Relaxed structures: amorphous Ga32Si28W20Zn20 oxide

A learned potential made each cell by melting and quenching, and DFT then relaxed it at 0 K.

A cell of the glass, with its volume free (Ga12O66Si10W7Zn7), relaxed in r2SCAN+rVV10:
102
Lattice="11.2511 0 0 0 11.2511 0 0 0 11.2511" pbc="T T T"
O 10.609 3.645 0.101
Ga 1.494 8.242 0.19
Si 5.46 5.053 0.514
O 3.416 7.913 0.451
O 5.946 9.023 0.684
O 7.914 2.396 0.824
W 8.985 3.976 0.804
O 1.327 6.436 0.817
Ga 4.145 9.549 0.831
O 9.201 5.802 0.914
Ga 7.625 9.648 1.049
O 0.54 0.958 1.059
O 1.848 9.818 1.178
O 6.703 4.525 1.44
O 4.243 5.322 1.626
Ga 2.957 6.608 1.704
Ga 6.372 2.653 1.788
Si 1.089 11.041 1.973
O 4.474 10.678 2.168
O 4.661 2.701 2.324
O 9.266 3.768 2.596
O 8.387 10.155 2.555
O 11.076 10.328 2.75
O 6.639 7.288 2.857
O 2.163 0.338 3.118
O 2.473 7.377 3.249
Ga 4.321 4.164 3.387
Si 9.653 10.396 3.485
Si 3.634 10.979 3.498
O 6.887 2.173 3.612
O 2.495 3.958 3.818
Ga 8.242 3.414 4.069
O 4.777 5.774 4.224
O 9.499 0.52 4.318
O 0.142 2.324 4.343
O 4.601 0.68 4.382
O 7.395 4.983 4.427
W 6.461 6.51 4.375
O 3.331 9.638 4.404
Si 2.458 8.282 4.54
Si 5.661 1.841 4.732
O 9.647 9.232 4.668
O 0.896 8.67 4.969
W 1.616 3.075 5.1
O 4.924 3.26 5.092
Si 10.156 1.635 5.277
O 7.734 7.52 5.35
O 9.112 2.829 5.495
O 2.884 7.459 5.858
O 2.542 1.858 5.987
W 10.645 8.481 6.02
O 6.443 1.476 6.085
O 5.531 7.31 6.113
O 10.617 6.738 6.243
O 1.151 4.21 6.372
O 6.438 9.745 6.531
O 10.821 1.197 6.653
Si 4.077 6.977 6.817
Zn 5.045 3.752 7.034
O 3.96 5.4 7.135
W 7.212 8.181 7.085
O 8.968 8.643 7.214
Ga 6.564 0.165 7.259
O 0.165 9.27 7.463
O 7.397 6.275 7.661
O 9.579 4.141 7.801
Zn 2.178 1.441 7.865
O 6.742 3.773 7.945
Zn 2.395 4.693 8.043
Zn 10.823 5.78 7.955
O 8.255 11.167 8.025
Zn 10.529 2.443 8.091
O 3.998 7.852 8.169
O 3.365 11.159 8.243
O 3.588 3.153 8.54
W 8.066 4.812 8.558
O 6.641 8.431 8.818
Ga 3.281 9.321 8.831
O 5.842 0.661 8.86
O 0.875 2.073 9.018
O 1.078 5.559 9.017
O 9.381 6.311 9.212
Ga 0.002 9.252 9.286
Si 4.421 0.319 9.484
O 9.166 2.029 9.583
W 8.809 0.318 9.668
O 1.752 9.069 9.713
O 10.414 10.793 9.794
Si 3.671 3.063 10.208
O 8.01 4.375 10.309
O 4.302 10.126 10.254
O 3.866 1.453 10.481
Ga 6.446 7.885 10.57
O 4.972 3.827 10.787
Zn 1.017 4.993 10.848
O 5.804 6.239 10.756
O 10.934 8.191 10.76
Zn 0.868 2.078 10.913
O 2.317 3.531 10.946
Ga 9.502 7.05 10.872
O 7.779 11.079 11.049
O 8.202 8.299 11.134

A cell of the glass, with its volume free (Ga10O63Si10W7Zn7), relaxed in r2SCAN+rVV10:
97
Lattice="10.8981 0 0 0 10.8981 0 0 0 10.8981" pbc="T T T"
O 3.11 1.82 0.101
O 8.595 2.32 0.09
O 0.429 5.583 0.143
O 4.114 7.921 0.189
Zn 8.673 7.964 0.574
Si 7.222 2.866 0.682
O 7.502 9.757 0.847
O 7.233 6.777 0.942
O 10.384 8.797 0.873
O 5.185 5.366 1.187
O 7.57 4.179 1.609
O 2.225 4.286 1.604
Si 0.706 4.943 1.602
O 2.078 8.748 1.649
Si 3.526 8.083 1.745
O 6.745 1.698 1.822
O 10.611 3.684 1.795
Si 6.686 5.508 1.846
Zn 10.862 10.675 1.772
Ga 2.905 2.305 1.859
Ga 0.517 7.982 2.239
Zn 7.988 0.32 2.396
O 1.303 1.549 2.369
Ga 3.757 5.045 2.396
O 9.71 1.206 2.529
O 0.489 6.202 2.606
O 4.591 9.093 2.554
O 4.049 0.845 2.727
O 3.472 6.795 2.673
Si 10.803 2.381 2.771
O 4.264 3.296 2.792
Ga 5.565 2.053 3.22
O 6.48 5.671 3.441
O 10.766 9.339 3.363
O 8.102 9.888 3.688
W 4.156 10.28 3.883
O 2.482 10.077 4.116
O 0.082 2.964 4.249
O 2.58 4.784 4.251
Si 9.411 9.217 4.295
O 9.226 7.578 4.426
O 5.672 0.576 4.534
O 6.774 2.747 4.542
Ga 6.919 4.558 4.791
Zn 1.563 2.366 5.128
O 10.834 5.664 5.417
O 2.096 7.253 5.457
O 4.559 9.258 5.522
O 3.216 1.484 5.618
W 1.761 5.462 5.62
Si 9.422 6.5 5.598
O 8.206 5.445 5.769
O 9.769 9.839 5.755
W 6.953 1.162 5.948
O 8.75 1.278 5.89
O 0.775 0.92 6.24
O 5.782 4.783 6.307
Ga 3.072 8.437 6.368
O 1.624 3.794 6.679
O 6.837 10.405 6.688
O 6.384 7.535 6.83
O 2.174 9.931 6.9
W 10.181 0.335 6.973
O 3.096 5.571 7.04
O 9.508 7.315 6.996
W 2.881 0.662 7.214
O 6.445 2.14 7.251
Ga 5.54 9.243 7.343
W 6.466 5.916 7.52
O 4.443 0.063 7.813
Si 2.79 4.14 7.856
O 3.989 8.242 7.968
O 9.901 1.77 8.133
O 3.844 2.972 8.077
O 10.613 10.093 8.252
O 1.878 1.363 8.536
O 10.679 5.635 8.549
O 8.04 5.734 8.49
Si 9.415 6.654 8.469
O 5.349 5.921 8.885
O 6.264 8.886 9.167
O 8.231 0.103 9.307
O 2.112 4.616 9.256
O 1.597 7.291 9.419
Si 1.03 5.779 9.573
O 9.373 7.767 9.61
Ga 3.079 8.394 9.575
Zn 4.632 2.375 9.771
Ga 9.58 1.375 9.873
Zn 0.167 8.997 9.876
O 2.061 9.83 9.947
W 6.845 10.28 10.152
O 5.53 0.515 10.298
Ga 1.851 0.711 10.283
O 6.092 3.231 10.534
Zn 5.573 6.666 10.643
O 0.08 0.606 10.807

A cell of the glass, with its volume free (Ga12O66Si10W7Zn7), relaxed in r2SCAN+rVV10:
102
Lattice="11.1755 0 0 0 11.1755 0 0 0 11.1755" pbc="T T T"
W 1.362 3.631 0.219
O 1.911 1.987 0.499
O 7.08 9.157 0.568
O 4.643 1.579 0.663
W 6.616 1.011 1.13
O 9.76 8.942 1.056
Si 0.143 9.451 1.255
O 6.84 2.732 1.431
O 0.374 4.616 1.408
Si 5.882 6.659 1.522
O 7.39 6.104 1.71
O 2.865 3.858 1.772
O 2.836 6.606 1.84
O 8.352 0.597 1.888
O 5.031 5.27 1.858
O 0.881 8.232 1.969
Zn 8.286 9.761 2.048
Ga 3.528 2.074 2.106
O 0.362 10.819 2.056
O 5.768 10.986 2.236
Si 3.46 5.236 2.374
O 3.226 9.261 2.443
O 9.729 3.238 2.637
O 5.562 7.783 2.59
Si 2.312 7.953 2.626
Zn 6.148 3.846 2.784
Si 10.647 4.541 2.787
O 9.69 5.845 2.814
Ga 4.943 9.47 2.946
O 2.392 1.125 3.115
Si 8.13 5.934 3.147
Ga 9.356 1.57 3.181
Si 1.099 0.231 3.415
O 4.848 2.593 3.446
O 7.487 4.631 3.893
O 11.066 1.24 3.965
O 0.46 4.611 4.043
O 3.504 5.127 3.95
O 7.851 7.258 4.039
O 8.555 10.048 4.013
O 2.116 7.517 4.169
O 10.772 7.84 4.478
O 1.386 10.284 4.512
O 8.257 1.682 4.676
Ga 9.112 8.427 4.736
O 5.561 9.591 4.673
Zn 0.618 2.871 4.826
Ga 4.818 2.542 5.282
Zn 6.429 7.955 5.315
Si 3.115 4.676 5.445
Ga 8.016 0.021 5.472
Zn 7.815 3.531 5.491
O 2.392 3.205 5.553
W 0.891 7.097 5.558
O 4.041 1.028 5.888
O 4.563 4.263 6.096
O 2.267 5.884 6.073
Ga 4.916 10.583 6.112
Ga 1.973 10.125 6.238
O 6.393 2.422 6.332
O 5.307 6.81 6.298
O 8.217 8.434 6.335
O 10.812 6.039 6.414
O 10.633 2.835 6.48
O 7.259 5.003 6.749
O 1.13 8.452 6.663
O 9.501 10.937 6.653
O 6.677 10.836 6.792
O 3.578 9.718 6.917
O 1.283 0.514 7.015
Zn 2.684 1.843 7.075
Ga 10.733 1.072 7.155
Ga 10.954 4.493 7.361
W 5.786 5.646 7.58
Ga 9.004 9.404 7.646
Si 6.407 2.51 7.965
O 1.418 4.51 8.085
O 7.952 2.146 8.363
O 3.979 5.475 8.358
O 10.392 8.566 8.527
O 5.488 1.282 8.603
O 5.903 3.872 8.624
O 9.585 4.388 8.615
O 3.23 2.806 8.689
O 6.487 6.862 8.744
Si 2.836 4.418 8.779
Ga 6.545 10.918 8.789
O 10.349 1.224 8.974
O 7.953 9.727 9.105
W 9.436 2.751 9.412
O 5.551 9.44 9.467
Zn 4.303 2.002 10.042
O 0.09 3.3 10.221
W 6.741 8.284 10.216
O 8.513 7.538 10.286
W 10.29 8.127 10.277
O 2.587 4.603 10.42
O 11.129 6.658 10.431
O 6.891 0.57 10.623
O 0.448 9.419 10.824
O 8.794 2.792 10.989
O 5.641 7.064 11.15

A cell of the glass, with its volume free (Ga12O64Si9W7Zn7), relaxed in r2SCAN+rVV10:
99
Lattice="11.0404 0 0 0 11.0404 0 0 0 11.0404" pbc="T T T"
O 9.767 8.417 0.073
O 0.837 10.36 0.252
O 0.064 4.721 0.409
O 3.455 9.533 0.366
O 8.371 6.027 0.545
O 5.566 3.141 0.555
O 2.765 6.681 0.682
O 5.385 5.991 0.789
O 9.305 0.423 0.922
Ga 10.29 9.862 1.007
Si 2.157 10.119 1.154
O 7.412 1.857 1.732
Ga 6.911 6.223 1.682
O 9.974 2.841 1.782
O 2.544 0.278 2.098
Si 8.951 1.599 2.058
O 1.647 8.849 2.15
W 0.056 4.391 2.243
Ga 6.159 2.991 2.399
Ga 2.481 7.171 2.395
O 1.177 5.824 2.592
O 7.654 7.709 2.579
O 6.951 4.71 2.757
O 10.059 9.337 2.783
Zn 2.673 1.879 2.937
O 4.196 7.582 2.936
O 4.466 2.604 3.117
O 1.178 3.209 3.137
O 9.741 5.11 3.122
O 9.05 1.25 3.665
Ga 0.746 9.212 3.762
W 8.871 8.131 3.906
Ga 8.078 4.932 4.217
O 6.738 2.473 4.331
O 10.784 7.831 4.542
Si 3.957 7.947 4.479
O 2.273 8.027 4.531
O 0.939 10.67 4.762
Si 8.229 2.004 4.867
Ga 4.899 2.43 4.892
O 8.555 6.618 4.861
O 8.172 9.32 4.909
O 4.781 9.265 4.981
O 2.518 1.711 5.124
Zn 1.456 3.349 5.123
O 8.928 3.498 5.107
O 1.923 5.225 5.181
O 4.366 6.666 5.368
O 6.637 5.113 5.505
O 4.157 3.925 5.646
Ga 0.961 6.829 5.551
Si 1.863 0.367 5.832
O 5.234 0.909 5.875
Si 4.705 10.407 6.125
O 8.19 1.139 6.231
W 3.421 5.4 6.432
O 3.119 10.526 6.4
O 0.226 3.009 6.6
Zn 9.835 4.388 6.621
O 10.751 6.036 6.703
O 2.358 7.007 6.937
O 0.909 0.63 7.149
O 6.344 3.018 7.166
W 6.571 4.795 7.238
Ga 6.686 1.061 7.29
O 5.879 10.182 7.268
O 4.874 5.573 7.642
O 6.734 7.537 7.592
O 0.164 8.7 7.61
O 2.522 4.385 7.716
O 8.284 4.927 7.67
Zn 10.309 10.342 7.799
Ga 10.61 6.998 8.23
W 0.32 2.224 8.285
Ga 1.898 8.23 8.26
O 8.409 9.79 8.276
W 6.865 8.942 8.594
O 3.045 9.453 8.814
O 10.164 0.936 8.901
O 10.476 3.611 8.971
O 6.985 1.229 9.139
O 4.708 2.375 9.114
Ga 3.273 3.467 9.112
O 1.815 2.284 9.282
O 1.067 6.971 9.328
O 6.31 4.607 9.383
O 9.377 6.432 9.411
O 5.514 9.682 9.717
O 4.302 7.417 9.86
W 6.288 2.943 9.994
Si 4.05 9.038 9.998
Zn 8.705 1.132 10.192
O 7.389 8.048 10.158
O 3.384 4.849 10.303
O 8.153 3.027 10.389
Zn 9.336 4.556 10.358
Zn 1.463 5.715 10.626
Si 8.753 7.3 10.641
Si 4.111 6.198 10.928
